Relaxed structures from a DFT study of these cases:
- Cu on V's site in VSi2 (P6222)
- Cu on Si's site in VSi2 (P6222)

They can include metastable forms and reference structures, such as a clean host or a free molecule. Learned potentials proposed many of the starting structures, and made any amorphous part.

A periodic cell (CuSi162V80), relaxed in r2SCAN:
243
Lattice="13.5865 0 0 -6.7932 11.7662 0 0 0 18.989" pbc="T T T"
Si 1.172 0.628 1.039
Si 10.15 3.294 1.039
V 1.141 5.887 1.05
V 3.388 9.801 1.05
Si 5.634 0.642 1.057
Si 10.102 0.603 1.055
Cu -1.132 1.961 1.055
V 3.404 1.966 1.06
V 7.918 1.956 1.06
Si 1.221 3.319 1.055
Si 5.688 3.28 1.057
Si -1.134 4.623 1.071
Si 3.389 4.571 1.055
Si 7.891 4.562 1.053
V -3.387 5.866 1.055
V 5.665 5.885 1.055
Si -1.103 7.213 1.057
Si 3.42 7.208 1.053
Si 7.95 7.205 1.055
Si -3.421 8.484 1.055
Si 1.108 8.481 1.053
Si 5.632 8.475 1.057
V -5.671 9.822 1.055
V -1.136 9.803 1.055
Si -3.362 11.126 1.053
Si 1.14 11.117 1.055
Si 5.663 11.065 1.071
V 2.249 0.017 3.157
V 11.327 0.009 3.163
Si -0.003 1.31 3.212
Si 4.531 1.281 3.168
Si 9.067 1.282 3.17
Si 2.255 2.64 3.17
Si 6.791 2.642 3.168
Si 11.325 2.612 3.212
V -0.005 3.913 3.163
V 4.533 3.925 3.168
V 9.073 3.905 3.157
Si -2.262 5.192 3.172
Si 2.263 5.201 3.165
Si 6.795 5.198 3.168
Si 0 6.56 3.166
Si 4.53 6.569 3.165
Si 9.058 6.567 3.164
V -2.266 7.847 3.166
V 2.264 7.844 3.164
V 6.795 7.841 3.166
Si -4.529 9.122 3.164
Si -0.001 9.119 3.165
Si 4.529 9.128 3.166
Si -2.266 10.49 3.168
Si 2.265 10.488 3.165
Si 6.79 10.496 3.172
V -0.004 11.763 3.168
Si 3.419 0.641 5.277
Si 7.948 0.636 5.278
Si 12.473 0.638 5.293
V 1.138 1.962 5.299
V 5.661 1.961 5.277
V 10.184 1.96 5.299
Si -1.151 3.284 5.293
Si 3.374 3.286 5.278
Si 7.903 3.281 5.277
Si 1.158 4.556 5.278
Si 5.69 4.561 5.277
Si 10.217 4.553 5.281
V -1.133 5.88 5.278
V 3.397 5.884 5.274
V 7.929 5.881 5.275
Si -3.422 7.204 5.274
Si 1.107 7.205 5.276
Si 5.637 7.206 5.274
Si -1.109 8.482 5.274
Si 3.422 8.483 5.276
Si 7.951 8.484 5.274
V -3.4 9.807 5.275
V 1.132 9.804 5.274
V 5.661 9.809 5.278
Si -5.688 11.136 5.281
Si -1.161 11.128 5.277
Si 3.371 11.133 5.278
Si 1.106 0.637 7.393
Si 5.634 0.639 7.386
Si 10.16 0.636 7.392
V -1.132 1.961 7.398
V 3.397 1.961 7.389
V 7.925 1.961 7.389
Si 1.162 3.286 7.392
Si 5.688 3.283 7.386
Si 10.216 3.285 7.393
Si -1.157 4.563 7.391
Si 3.372 4.562 7.386
Si 7.9 4.56 7.385
V -3.396 5.885 7.385
V 1.133 5.884 7.385
V 5.662 5.884 7.384
Si -1.107 7.206 7.385
Si 3.422 7.205 7.385
Si 7.952 7.205 7.384
Si -3.423 8.483 7.384
Si 1.106 8.483 7.385
Si 5.636 8.482 7.385
V -1.133 9.804 7.384
V 3.396 9.804 7.385
V 7.924 9.804 7.385
Si -3.371 11.128 7.385
Si 1.157 11.126 7.386
Si 5.686 11.125 7.391
V 2.266 -0.001 9.496
V 6.793 0 9.495
V 11.322 0 9.495
Si 0.002 1.277 9.498
Si 4.53 1.277 9.496
Si 9.056 1.278 9.497
Si 2.266 2.645 9.497
Si 6.792 2.645 9.496
Si 11.32 2.646 9.498
V 0 3.923 9.495
V 4.529 3.922 9.495
V 9.056 3.923 9.496
Si -2.265 5.202 9.496
Si 2.266 5.2 9.494
Si 6.794 5.2 9.494
Si 0 6.568 9.494
Si 4.529 6.567 9.494
Si 9.057 6.567 9.494
V -2.265 7.845 9.495
V 2.264 7.844 9.494
V 6.794 7.843 9.495
Si -4.529 9.121 9.494
Si 0 9.122 9.494
Si 4.529 9.12 9.494
Si -2.265 10.488 9.494
Si 2.263 10.488 9.494
Si 6.794 10.487 9.496
Si 3.424 0.638 11.605
Si 7.95 0.638 11.605
Si 12.48 0.637 11.601
V 1.133 1.961 11.603
V 5.661 1.961 11.605
V 10.189 1.961 11.603
Si -1.158 3.285 11.601
Si 3.372 3.284 11.605
Si 7.898 3.284 11.605
Si 1.159 4.563 11.602
Si 5.687 4.561 11.605
Si 10.214 4.563 11.603
V -1.132 5.885 11.603
V 3.397 5.883 11.604
V 7.925 5.884 11.604
Si -3.423 7.206 11.605
Si 1.107 7.206 11.603
Si 5.636 7.205 11.604
Si -1.107 8.483 11.604
Si 3.422 8.482 11.603
Si 7.952 8.482 11.605
V -3.396 9.804 11.604
V 1.132 9.805 11.604
V 5.661 9.804 11.603
Si -5.685 11.126 11.603
Si -1.158 11.127 11.605
Si 3.37 11.126 11.602
Si 1.109 0.638 13.708
Si 5.635 0.639 13.714
Si 10.16 0.637 13.707
V -1.132 1.961 13.7
V 3.398 1.961 13.713
V 7.924 1.961 13.713
Si 1.162 3.285 13.707
Si 5.687 3.283 13.714
Si 10.213 3.284 13.708
Si -1.16 4.561 13.706
Si 3.372 4.561 13.713
Si 7.899 4.562 13.714
V 1.133 5.884 13.71
V 5.662 5.883 13.715
V 10.188 5.883 13.714
Si -1.106 7.205 13.713
Si 3.423 7.207 13.713
Si 7.951 7.206 13.715
Si -3.422 8.482 13.715
Si 1.105 8.482 13.713
Si 5.635 8.484 13.713
V -5.659 9.805 13.714
V -1.133 9.805 13.715
V 3.396 9.805 13.71
Si -3.371 11.127 13.714
Si 1.157 11.127 13.713
Si 5.689 11.127 13.706
V 2.261 0.001 15.821
V 6.792 0 15.825
Si 0.004 1.283 15.805
Si 4.529 1.278 15.823
Si 9.062 1.275 15.82
Si 2.26 2.647 15.82
Si 6.793 2.644 15.823
Si 11.318 2.639 15.805
V 0.003 3.926 15.8
V 4.53 3.922 15.825
V 9.061 3.921 15.821
Si -2.258 5.195 15.817
Si 2.268 5.201 15.821
Si 6.795 5.201 15.825
Si 0 6.562 15.822
Si 4.53 6.569 15.822
Si 9.058 6.566 15.825
V -2.265 7.841 15.824
V 2.264 7.844 15.821
V 6.793 7.848 15.824
Si -4.529 9.123 15.825
Si -0.001 9.119 15.822
Si 4.529 9.126 15.822
Si -2.266 10.487 15.825
Si 2.261 10.487 15.821
Si 6.787 10.494 15.817
V 4.525 11.762 15.8
Si 3.417 0.642 17.933
Si 7.951 0.64 17.934
Si 12.454 0.657 17.887
V 1.122 1.961 17.936
V 5.661 1.961 17.935
V 10.2 1.961 17.936
Si -1.132 3.265 17.887
Si 3.371 3.282 17.934
Si 7.905 3.28 17.933
Si 1.15 4.555 17.929
Si 5.689 4.561 17.934
Si 10.221 4.555 17.927
V -1.125 5.861 17.942
V 3.401 5.885 17.931
V 7.924 5.886 17.933
Si -3.423 7.205 17.935
Si 1.11 7.206 17.931
Si 5.635 7.208 17.931
Si -1.106 8.48 17.931
Si 3.419 8.483 17.931
Si 7.952 8.484 17.935
V -3.395 9.802 17.933
V 1.127 9.804 17.931
V 5.654 9.827 17.942
Si -5.692 11.134 17.927
Si -1.161 11.128 17.934
Si 3.379 11.133 17.929

A periodic cell (CuSi161V81), relaxed in r2SCAN:
243
Lattice="13.5865 0 0 -6.7932 11.7662 0 0 0 18.989" pbc="T T T"
V 3.43 1.958 0.98
Si 5.694 3.285 1.047
Si -3.364 11.13 1.045
Si 5.627 0.642 1.07
Si 10.165 0.639 1.055
Si 1.132 0.657 1.066
V 7.927 1.961 1.054
V 12.453 1.957 1.056
Si 1.186 3.264 1.115
Si 10.218 3.283 1.057
Si 3.372 4.546 1.066
Si -1.151 4.557 1.053
Si 7.904 4.562 1.055
V 1.136 5.888 1.062
V 5.665 5.884 1.056
V 10.188 5.883 1.052
Si -1.105 7.205 1.057
Si 3.423 7.202 1.058
Si 7.954 7.205 1.056
Si -3.417 8.482 1.053
Si 1.108 8.484 1.055
Si 5.636 8.485 1.057
V -5.656 9.805 1.061
V -1.127 9.804 1.054
V 3.399 9.807 1.056
Si 1.157 11.129 1.055
Si 5.694 11.133 1.059
V 6.793 0.003 3.166
V 11.322 0.003 3.164
Si 0.092 1.34 3.167
Si 4.437 1.34 3.163
Si 9.058 1.279 3.165
Cu 2.264 2.593 3.165
Si 6.784 2.639 3.162
Si 11.331 2.639 3.168
V 9.058 3.92 3.165
V -0.047 3.953 3.174
V 4.576 3.953 3.156
Si 2.264 5.107 3.165
Si -2.27 5.198 3.161
Si 6.799 5.198 3.169
Si 0.006 6.564 3.168
Si 4.523 6.564 3.162
Si 9.058 6.561 3.165
V -2.264 7.844 3.166
V 2.264 7.84 3.165
V 6.793 7.844 3.164
Si -4.529 9.107 3.165
Si 0 9.122 3.165
Si 4.529 9.122 3.164
Si -2.264 10.503 3.161
Si 2.264 10.492 3.165
Si 6.793 10.503 3.169
V -4.529 11.694 3.165
Si 3.343 3.264 5.214
Si 7.95 0.639 5.274
Si 12.488 0.642 5.26
Si 3.397 0.657 5.263
V 1.099 1.958 5.35
V 5.662 1.957 5.274
V 10.188 1.961 5.275
Si -1.165 3.285 5.282
Si 7.897 3.283 5.272
Si 1.156 4.546 5.264
Si 5.679 4.557 5.277
Si 10.211 4.562 5.275
V -1.136 5.884 5.274
V 3.393 5.888 5.268
V 7.928 5.883 5.278
Si -3.425 7.205 5.274
Si 1.106 7.202 5.272
Si 5.634 7.205 5.273
Si -1.107 8.485 5.272
Si 3.421 8.484 5.275
Si 7.945 8.482 5.276
V -3.401 9.805 5.268
V 1.129 9.807 5.273
V 5.656 9.804 5.276
Si -5.693 11.13 5.285
Si -1.165 11.133 5.271
Si 3.372 11.129 5.274
Si 1.105 0.629 7.404
Si 5.633 0.638 7.382
Si 10.163 0.638 7.385
V -1.126 1.962 7.385
V 3.392 1.963 7.383
V 7.925 1.961 7.385
Si 1.16 3.295 7.398
Si 5.684 3.282 7.382
Si 10.215 3.285 7.384
Si 3.373 4.547 7.361
Si -1.158 4.565 7.387
Si 7.898 4.559 7.384
V 1.131 5.887 7.383
V 5.659 5.882 7.383
V 10.188 5.884 7.385
Si -1.108 7.208 7.385
Si 3.419 7.202 7.385
Si 7.95 7.205 7.386
Si -3.423 8.485 7.384
Si 1.105 8.483 7.382
Si 5.634 8.482 7.385
V -1.133 9.806 7.383
V 3.396 9.805 7.385
V 7.923 9.802 7.387
Si -3.371 11.132 7.378
Si 1.157 11.127 7.384
Si 5.681 11.129 7.383
V 2.265 -0.001 9.498
V 6.792 0 9.493
V 11.32 -0.001 9.497
Si -0.003 1.279 9.5
Si 4.529 1.278 9.494
Si 9.057 1.278 9.494
Si 2.265 2.644 9.498
Si 6.792 2.645 9.492
Si 11.32 2.644 9.496
V -0.003 3.923 9.498
V 4.528 3.922 9.492
V 9.057 3.922 9.495
Si -2.266 5.201 9.495
Si 2.269 5.199 9.487
Si 6.793 5.2 9.494
Si -0.001 6.567 9.494
Si 4.528 6.566 9.494
Si 9.057 6.567 9.495
V -2.265 7.844 9.495
V 2.263 7.844 9.494
V 6.792 7.844 9.495
Si -4.529 9.121 9.495
Si -0.001 9.122 9.494
Si 4.528 9.121 9.495
Si -2.267 10.488 9.492
Si 2.263 10.489 9.494
Si 6.79 10.488 9.495
Si 3.423 0.639 11.605
Si 7.95 0.639 11.604
Si 12.479 0.638 11.607
V 1.132 1.961 11.606
V 5.661 1.961 11.603
V 10.189 1.961 11.605
Si -1.159 3.284 11.606
Si 3.372 3.285 11.605
Si 7.899 3.283 11.604
Si 1.16 4.563 11.602
Si 5.686 4.561 11.603
Si 10.215 4.561 11.605
V -1.132 5.883 11.605
V 3.396 5.883 11.604
V 7.925 5.883 11.604
Si -3.423 7.205 11.605
Si 1.106 7.205 11.604
Si 5.634 7.205 11.604
Si -1.106 8.482 11.604
Si 3.422 8.483 11.604
Si 7.951 8.483 11.605
V -3.397 9.805 11.604
V 1.132 9.805 11.604
V 5.66 9.805 11.606
Si -5.688 11.127 11.605
Si -1.158 11.126 11.602
Si 3.369 11.127 11.605
Si 1.106 0.639 13.714
Si 5.637 0.638 13.712
Si 10.165 0.639 13.715
V -1.132 1.961 13.715
V 3.397 1.961 13.713
V 7.926 1.961 13.714
Si 1.157 3.285 13.714
Si 5.688 3.284 13.712
Si 10.217 3.283 13.715
Si -1.158 4.561 13.716
Si 3.369 4.563 13.716
Si 7.9 4.561 13.713
V -3.396 5.883 13.714
V 1.133 5.883 13.714
V 5.661 5.883 13.714
Si -1.105 7.205 13.715
Si 3.423 7.205 13.715
Si 7.952 7.205 13.714
Si -3.422 8.483 13.714
Si 1.107 8.483 13.714
Si 5.635 8.482 13.715
V -5.661 9.805 13.714
V -1.131 9.805 13.713
V 3.397 9.805 13.714
Si -3.369 11.127 13.714
Si 1.16 11.127 13.714
Si 5.687 11.126 13.716
V 2.264 -0.001 15.82
V 6.795 -0.001 15.822
V 11.324 0 15.826
Si 0 1.278 15.825
Si 4.532 1.279 15.818
Si 9.058 1.278 15.825
Si 2.264 2.644 15.821
Si 6.796 2.644 15.822
Si 11.324 2.645 15.826
V 0.001 3.922 15.827
V 4.532 3.923 15.821
V 9.058 3.922 15.824
Si -2.264 5.2 15.825
Si 2.259 5.199 15.832
Si 6.794 5.201 15.823
Si 0.001 6.566 15.825
Si 4.529 6.567 15.824
Si 9.059 6.567 15.824
V -2.263 7.844 15.824
V 2.266 7.844 15.825
V 6.794 7.844 15.824
Si -4.528 9.121 15.824
Si 0.001 9.121 15.824
Si 4.53 9.122 15.825
Si -2.261 10.488 15.824
Si 2.265 10.489 15.824
Si 6.795 10.488 15.826
Si 3.423 0.629 17.914
Si 7.952 0.638 17.934
Si 12.482 0.638 17.936
V 1.137 1.963 17.936
V 5.655 1.962 17.933
V 10.19 1.961 17.934
Si -1.155 3.282 17.937
Si 3.369 3.295 17.921
Si 7.9 3.285 17.934
Si 5.687 4.565 17.932
Si 10.217 4.559 17.935
V -1.13 5.882 17.935
V 3.398 5.887 17.935
V 7.927 5.884 17.933
Si -3.421 7.205 17.933
Si 1.11 7.202 17.934
Si 5.637 7.208 17.934
Si -1.105 8.482 17.934
Si 3.423 8.483 17.937
Si 7.952 8.485 17.935
V -3.394 9.802 17.932
V 1.133 9.805 17.934
V 5.662 9.806 17.936
Si -5.687 11.132 17.941
Si -1.152 11.129 17.936
Si 3.372 11.127 17.935
Si 1.156 4.547 17.958
